Relaxed structures: P4/nmm BiOBr(001) on I-4 Cu2ZnSnS4(001)

4 cells of BiOBr(001) on 2 of Cu2ZnSnS4(001), with [010] along [110]; the film is strained by −2.8% and −2.8% in the plane and +4.3% along its normal. The learned potential PET-MAD placed the film on the substrate, for up to three pairs of terminations. DFT then relaxed up to 6 Å on each side of the interface, with the rest of the substrate held and the rest of the film rigid, and the same atoms of each slab alone.

The interface (24 Bi, 24 Br, 20 Cu, 24 O, 40 S, 10 Sn and 10 Zn atoms), relaxed in r2SCAN+rVV10:
152
Lattice="5.3958 5.3958 0 -5.3958 5.3958 0 0 0 64" pbc="T T F"
Cu 2.668 2.717 6.7
Zn 0.033 10.752 6.872
S -1.291 3.991 7.26
S 1.276 6.786 7.255
S 1.306 1.464 7.655
S -1.312 9.31 7.651
Sn -2.445 5.202 8.847
Sn 2.458 5.595 8.837
Cu -0.228 2.874 8.872
Cu 0.237 7.917 8.869
S -1.304 1.371 10.243
S 1.247 4.002 10.241
S -1.238 6.794 10.247
S 1.303 9.428 10.239
Zn -2.701 2.701 11.55
Zn 2.698 2.699 11.521
Cu 5.391 5.397 11.533
Cu 0.001 5.392 11.564
S -1.393 4.125 12.84
S 4.003 4.125 12.84
S -4.003 6.666 12.84
S 1.393 6.666 12.84
Sn 0 2.698 14.232
Cu -2.698 5.396 14.232
Cu 2.698 5.396 14.232
Sn 0 8.094 14.232
S -3.968 4.091 15.625
S 1.427 4.091 15.625
S -1.427 6.701 15.625
S 3.968 6.701 15.625
Zn 0 0 16.924
Cu -2.698 2.698 16.924
Cu 2.698 2.698 16.924
Zn 0 5.396 16.924
S 1.305 1.427 18.224
S -1.305 3.968 18.224
S 1.305 6.823 18.224
S -1.305 9.364 18.224
Cu 0 2.698 19.617
Sn -2.698 5.396 19.617
Sn 2.698 5.396 19.617
Cu 0 8.094 19.617
S -1.27 1.393 21.009
S 1.27 4.003 21.009
S -1.27 6.789 21.009
S 1.27 9.399 21.009
Cu 0 0 22.309
Zn -2.698 2.698 22.309
Zn 2.698 2.698 22.309
Cu 0 5.396 22.309
S -1.393 4.125 23.609
S 4.003 4.125 23.609
S -4.003 6.666 23.609
S 1.393 6.666 23.609
Sn 0 2.698 25.001
Cu -2.698 5.396 25.001
Cu 2.698 5.396 25.001
Sn 0 8.094 25.001
S -3.968 4.091 26.393
S 1.427 4.091 26.393
S -1.427 6.701 26.393
S 3.968 6.701 26.393
Zn 0 0 27.687
Cu -2.698 2.697 27.702
Cu 2.697 2.697 27.683
Zn -0.001 5.395 27.715
S 1.227 1.508 28.965
S -1.371 4.014 29.024
S 1.369 6.777 29.024
S -1.228 9.283 28.965
Sn 2.739 5.242 30.379
Sn -2.741 5.549 30.38
Cu -0.044 2.793 30.452
Cu 0.043 7.997 30.453
S -1.171 1.232 31.78
S 1.164 9.563 31.78
S 1.445 3.844 31.856
S -1.449 6.949 31.856
Cu -0.001 5.398 31.951
Zn 2.689 8.09 32.216
Br -1.373 4.015 34.48
Br 1.362 6.779 34.479
Br 1.335 1.351 34.555
Br -1.346 9.443 34.556
Bi 1.36 4.029 36.134
Bi 4.055 6.734 36.141
Bi -1.373 6.764 36.133
Bi 1.329 9.456 36.141
O 0.001 2.701 37.418
O 2.693 2.699 37.417
O -2.702 5.405 37.42
O -0.006 5.397 37.401
O 2.69 5.389 37.42
O 5.389 5.397 37.44
O -0.015 8.094 37.418
O 2.693 8.095 37.421
Bi 1.342 1.349 38.714
Bi -1.353 4.052 38.688
Bi 4.041 4.05 38.714
Bi 1.341 6.743 38.687
Br 1.342 4.048 40.318
Br -1.356 6.746 40.318
Br 4.04 6.746 40.318
Br 1.342 9.444 40.318
Br 1.34 1.352 43.01
Br -1.358 4.05 43.01
Br 4.038 4.05 43.01
Br 1.34 6.748 43.01
Bi 1.339 4.051 44.624
Bi -1.359 6.748 44.624
Bi 4.037 6.749 44.624
Bi 1.339 9.446 44.624
O -0.01 2.701 45.914
O 2.689 2.7 45.914
O -2.708 5.399 45.914
O -0.009 5.398 45.914
O 2.687 5.399 45.914
O 5.386 5.398 45.914
O -0.011 8.096 45.914
O 2.689 8.096 45.914
Bi 1.343 1.354 47.203
Bi -1.354 4.051 47.203
Bi 4.041 4.051 47.203
Bi 1.343 6.749 47.203
Br 1.342 4.048 48.819
Br -1.356 6.746 48.819
Br 4.04 6.746 48.819
Br 1.342 9.444 48.819
Br 1.34 1.352 51.51
Br -1.358 4.05 51.51
Br 4.038 4.05 51.51
Br 1.34 6.748 51.51
Bi 1.339 4.053 53.116
Bi -1.359 6.751 53.116
Bi 4.036 6.751 53.116
Bi 1.339 9.449 53.116
O -0.011 2.702 54.402
O 2.688 2.702 54.402
O -2.709 5.4 54.402
O -0.01 5.4 54.402
O 2.687 5.4 54.402
O 5.386 5.4 54.402
O -0.011 8.098 54.402
O 2.688 8.098 54.402
Bi 1.34 1.354 55.686
Bi -1.357 4.052 55.686
Bi 4.038 4.052 55.686
Bi 1.34 6.75 55.686
Br 1.341 4.05 57.328
Br -1.357 6.748 57.328
Br 4.039 6.748 57.328
Br 1.341 9.446 57.328

The strained slab of P4/nmm BiOBr(001) alone (24 Bi, 24 Br and 24 O atoms), relaxed in r2SCAN+rVV10:
72
Lattice="5.3958 5.3958 0 -5.3958 5.3958 0 0 0 35.84" pbc="T T F"
Br 1.339 1.348 6.505
Br -1.359 4.046 6.505
Br 4.037 4.046 6.505
Br 1.339 6.744 6.505
Bi 1.34 4.046 8.145
Bi -1.358 6.744 8.145
Bi 4.038 6.744 8.145
Bi 1.34 9.442 8.145
O -0.009 2.697 9.426
O 2.689 2.697 9.425
O -2.707 5.395 9.426
O -0.009 5.395 9.425
O 2.689 5.395 9.426
O 5.386 5.395 9.425
O -0.009 8.093 9.426
O 2.689 8.093 9.425
Bi 1.34 1.348 10.707
Bi -1.358 4.046 10.707
Bi 4.038 4.046 10.707
Bi 1.34 6.744 10.707
Br 1.34 4.045 12.324
Br -1.358 6.743 12.324
Br 4.038 6.743 12.324
Br 1.34 9.441 12.324
Br 1.338 1.349 15.016
Br -1.36 4.047 15.016
Br 4.036 4.047 15.016
Br 1.338 6.745 15.016
Bi 1.337 4.048 16.631
Bi -1.361 6.745 16.631
Bi 4.034 6.745 16.631
Bi 1.337 9.443 16.631
O -0.013 2.697 17.92
O 2.686 2.697 17.92
O -2.711 5.395 17.92
O -0.012 5.395 17.92
O 2.685 5.395 17.92
O 5.384 5.395 17.92
O -0.013 8.093 17.92
O 2.686 8.093 17.92
Bi 1.341 1.35 19.209
Bi -1.357 4.048 19.209
Bi 4.039 4.048 19.209
Bi 1.341 6.746 19.209
Br 1.34 4.045 20.825
Br -1.358 6.743 20.825
Br 4.038 6.743 20.825
Br 1.34 9.441 20.825
Br 1.338 1.349 23.516
Br -1.36 4.047 23.516
Br 4.036 4.047 23.516
Br 1.338 6.745 23.516
Bi 1.336 4.05 25.122
Bi -1.362 6.748 25.122
Bi 4.034 6.748 25.122
Bi 1.336 9.446 25.122
O -0.013 2.699 26.408
O 2.685 2.699 26.409
O -2.711 5.397 26.408
O -0.012 5.397 26.409
O 2.685 5.397 26.408
O 5.383 5.397 26.409
O -0.013 8.095 26.408
O 2.685 8.095 26.409
Bi 1.338 1.351 27.692
Bi -1.36 4.049 27.692
Bi 4.036 4.049 27.692
Bi 1.338 6.747 27.692
Br 1.339 4.047 29.334
Br -1.359 6.745 29.334
Br 4.037 6.745 29.334
Br 1.339 9.443 29.334

The interface (24 Bi, 24 Br, 20 Cu, 24 O, 40 S, 10 Sn and 10 Zn atoms), relaxed in r2SCAN+rVV10:
152
Lattice="5.3958 5.3958 0 -5.3958 5.3958 0 0 0 64.8" pbc="T T F"
Sn -2.011 4.812 6.515
Cu -0.123 2.827 7.434
S 1.45 4.235 7.633
S 3.944 6.588 7.634
S -4.053 4.078 7.735
S -1.204 6.821 7.716
Zn 2.673 2.724 8.805
Cu 0.039 0.102 8.905
Zn 2.616 7.963 8.89
Cu -0.026 5.345 8.967
S -1.45 4.073 10.32
S 4.023 4.155 10.25
S 1.371 6.588 10.34
S -3.949 6.685 10.305
Sn 0.007 2.693 11.647
Sn -0.009 8.102 11.631
Cu -2.689 5.389 11.689
Cu 2.738 5.356 11.683
S -3.968 4.091 13.081
S 1.427 4.091 13.081
S -1.427 6.701 13.081
S 3.968 6.701 13.081
Zn 0 0 14.381
Cu -2.698 2.698 14.381
Cu 2.698 2.698 14.381
Zn 0 5.396 14.381
S 1.305 1.427 15.681
S -1.305 3.968 15.681
S 1.305 6.823 15.681
S -1.305 9.364 15.681
Cu 0 2.698 17.073
Sn -2.698 5.396 17.073
Sn 2.698 5.396 17.073
Cu 0 8.094 17.073
S -1.27 1.393 18.465
S 1.27 4.003 18.465
S -1.27 6.789 18.465
S 1.27 9.399 18.465
Cu 0 0 19.765
Zn -2.698 2.698 19.765
Zn 2.698 2.698 19.765
Cu 0 5.396 19.765
S -1.393 4.125 21.065
S 4.003 4.125 21.065
S -4.003 6.666 21.065
S 1.393 6.666 21.065
Sn 0 2.698 22.457
Cu -2.698 5.396 22.457
Cu 2.698 5.396 22.457
Sn 0 8.094 22.457
S -3.968 4.091 23.85
S 1.427 4.091 23.85
S -1.427 6.701 23.85
S 3.968 6.701 23.85
Zn 0 0 25.15
Cu -2.698 2.698 25.15
Cu 2.698 2.698 25.15
Zn 0 5.396 25.15
S 1.305 1.427 26.45
S -1.305 3.968 26.45
S 1.305 6.823 26.45
S -1.305 9.364 26.45
Cu 0.001 2.698 27.735
Sn 2.693 5.394 27.809
Sn -2.697 5.399 27.932
Cu 0.006 8.103 27.877
S -1.241 1.419 29.1
S 1.215 4.002 29.099
S -1.229 6.843 29.342
S 1.202 9.39 29.362
Zn 2.667 2.85 30.511
Zn 2.69 7.93 30.489
Cu 0.069 5.335 30.618
Cu 5.257 5.424 30.578
S 1.091 1.666 31.814
S -1.49 4.048 31.791
S 3.49 4.659 31.829
S 1.909 6.131 31.825
Cu -2.789 5.659 32.223
Sn 0.61 3.814 33.15
Br 0.107 1.724 35.609
Br -2.575 4.485 35.565
Br 0.126 7.181 35.561
Br 2.898 4.491 35.653
Bi 0.126 4.494 37.227
Bi -2.56 7.178 37.234
Bi 2.816 7.189 37.232
Bi 0.126 9.871 37.227
O -1.219 3.143 38.5
O 1.475 3.137 38.501
O -3.913 5.838 38.514
O -1.216 5.83 38.501
O 1.47 5.833 38.504
O 4.175 5.837 38.51
O -1.221 8.521 38.517
O 1.48 8.524 38.525
Bi 0.129 1.789 39.784
Bi -2.572 4.485 39.794
Bi 2.824 4.485 39.786
Bi 0.129 7.183 39.803
Br 0.129 4.485 41.408
Br -2.569 7.182 41.408
Br 2.826 7.182 41.408
Br 0.128 9.88 41.408
Br 0.127 1.788 44.099
Br -2.571 4.486 44.099
Br 2.824 4.486 44.099
Br 0.127 7.184 44.099
Bi 0.125 4.487 45.714
Bi -2.572 7.185 45.714
Bi 2.823 7.185 45.714
Bi 0.125 9.883 45.714
O -1.224 3.137 47.003
O 1.475 3.137 47.004
O -3.922 5.835 47.003
O -1.223 5.835 47.004
O 1.474 5.835 47.003
O 4.173 5.835 47.004
O -1.224 8.533 47.003
O 1.475 8.532 47.004
Bi 0.13 1.79 48.293
Bi -2.568 4.488 48.293
Bi 2.828 4.488 48.293
Bi 0.13 7.186 48.293
Br 0.129 4.485 49.908
Br -2.569 7.182 49.908
Br 2.826 7.182 49.908
Br 0.128 9.88 49.908
Br 0.127 1.788 52.6
Br -2.571 4.486 52.6
Br 2.824 4.486 52.6
Br 0.127 7.184 52.6
Bi 0.125 4.489 54.206
Bi -2.573 7.187 54.206
Bi 2.823 7.187 54.206
Bi 0.125 9.885 54.206
O -1.224 3.138 55.492
O 1.474 3.139 55.492
O -3.922 5.836 55.492
O -1.224 5.836 55.492
O 1.473 5.836 55.492
O 4.172 5.836 55.492
O -1.224 8.534 55.492
O 1.474 8.534 55.492
Bi 0.127 1.79 56.775
Bi -2.571 4.488 56.775
Bi 2.825 4.488 56.775
Bi 0.127 7.186 56.775
Br 0.128 4.486 58.417
Br -2.57 7.184 58.417
Br 2.825 7.184 58.417
Br 0.127 9.882 58.417
